Relaxed structures: β-Ga2O3/β-Al0.25Ga1.75O3 on β-AlGaO3(010)

Each layer is strained to the substrate's lattice, and an alloy is one ordered cell. In a superlattice, the layers' middles were held while the interfaces relaxed.

A superlattice of the two layers (Al4Ga52O84), relaxed in r2SCAN:
140
Lattice="5.714 0 0 -2.8961 11.6772 0 0 0 21.4038" pbc="T T T"
Al 2.92 3.974 0.012
O 4.249 0.053 1.514
Ga 1.343 1.884 1.514
O 1.588 3.848 1.517
O 4.061 3.922 1.523
Ga -0.034 4.756 1.516
Ga 2.821 6.837 1.516
O -1.323 7.764 1.516
O 1.263 7.838 1.515
Ga 1.497 9.809 1.514
O -1.418 11.653 1.514
Ga 4.282 1.073 3.038
O 0.149 1.979 3.038
O 2.729 2.079 3.038
Al 2.929 3.976 3.044
O 0.013 5.774 3.04
O 2.798 5.814 3.039
Ga -0.129 7.681 3.04
O 0.112 9.656 3.04
O 2.681 9.742 3.039
Ga -1.452 10.636 3.04
O 4.251 0.055 4.563
Ga 1.345 1.891 4.563
O 1.592 3.848 4.563
O 4.063 3.917 4.563
Ga -0.031 4.749 4.563
Ga 2.822 6.836 4.563
O -1.322 7.761 4.563
O 1.263 7.834 4.563
Ga 1.495 9.808 4.563
O -1.417 11.66 4.563
Ga 4.283 1.076 6.084
O 0.148 1.984 6.084
O 2.729 2.079 6.084
Al 2.929 3.976 6.084
O 0.014 5.772 6.084
O 2.8 5.813 6.084
Ga -0.128 7.679 6.084
O 0.112 9.656 6.084
O 2.683 9.741 6.084
Ga -1.452 10.636 6.084
O 4.25 0.053 7.605
Ga 1.343 1.884 7.606
O 1.59 3.848 7.604
O 4.063 3.92 7.598
Ga -0.032 4.754 7.606
Ga 2.822 6.839 7.604
O -1.323 7.766 7.605
O 1.263 7.837 7.605
Ga 1.496 9.81 7.606
O -1.418 11.654 7.607
Ga 4.278 1.07 9.131
O 0.148 1.963 9.126
O 2.726 2.071 9.122
Al 2.921 3.974 9.106
O 0.018 5.789 9.121
O 2.801 5.819 9.131
Ga -0.128 7.691 9.125
O 0.112 9.66 9.129
O 2.68 9.736 9.133
Ga -1.456 10.634 9.132
O 1.578 3.838 10.601
O 4.094 3.906 10.587
Ga -0.02 4.771 10.642
Ga 2.825 6.859 10.643
O 4.251 0.049 10.655
Ga 1.334 1.879 10.653
O -1.315 7.773 10.655
O 1.26 7.842 10.656
Ga 1.495 9.81 10.658
O -1.424 11.648 10.66
Ga 4.284 1.052 12.188
O 0.142 1.968 12.184
O 2.71 2.021 12.181
Ga 2.956 3.975 12.165
O 0.01 5.778 12.179
O 2.799 5.874 12.189
Ga -0.126 7.692 12.183
O 0.113 9.661 12.186
O 2.679 9.736 12.19
Ga -1.456 10.634 12.189
O 4.251 0.045 13.72
Ga 1.324 1.872 13.722
O 1.565 3.827 13.719
O 4.125 3.888 13.715
Ga -0.009 4.788 13.722
Ga 2.829 6.882 13.72
O -1.305 7.781 13.72
O 1.256 7.847 13.72
Ga 1.495 9.81 13.721
O -1.431 11.64 13.723
Ga 4.277 1.046 15.257
O 0.141 1.947 15.257
O 2.704 2.012 15.257
Ga 2.944 3.973 15.257
O 0.016 5.795 15.257
O 2.802 5.882 15.257
Ga -0.126 7.704 15.257
O 0.113 9.665 15.257
O 2.677 9.73 15.257
Ga -1.459 10.631 15.257
O 4.25 0.043 16.794
Ga 1.322 1.865 16.794
O 1.561 3.827 16.794
O 4.125 3.892 16.794
Ga -0.011 4.793 16.794
Ga 2.829 6.885 16.794
O -1.307 7.785 16.794
O 1.256 7.85 16.794
Ga 1.496 9.812 16.794
O -1.432 11.634 16.794
Ga 4.282 1.049 18.329
O 0.142 1.963 18.333
O 2.709 2.021 18.334
Ga 2.954 3.975 18.348
O 0.008 5.78 18.339
O 2.798 5.875 18.325
Ga -0.128 7.693 18.335
O 0.112 9.661 18.333
O 2.677 9.737 18.328
Ga -1.457 10.632 18.331
O 4.249 0.049 19.865
Ga 1.332 1.879 19.867
O 1.575 3.837 19.917
O 4.091 3.908 19.93
Ga -0.022 4.772 19.878
Ga 2.824 6.857 19.876
O -1.316 7.771 19.865
O 1.259 7.841 19.864
Ga 1.495 9.809 19.862
O -1.424 11.647 19.861
Ga 4.276 1.068 21.391
O 0.148 1.961 21.396
O 2.725 2.071 21.399
O 0.016 5.788 21.401
O 2.799 5.82 21.391
Ga -0.13 7.691 21.397
O 0.111 9.659 21.393
O 2.68 9.737 21.389
Ga -1.456 10.635 21.391
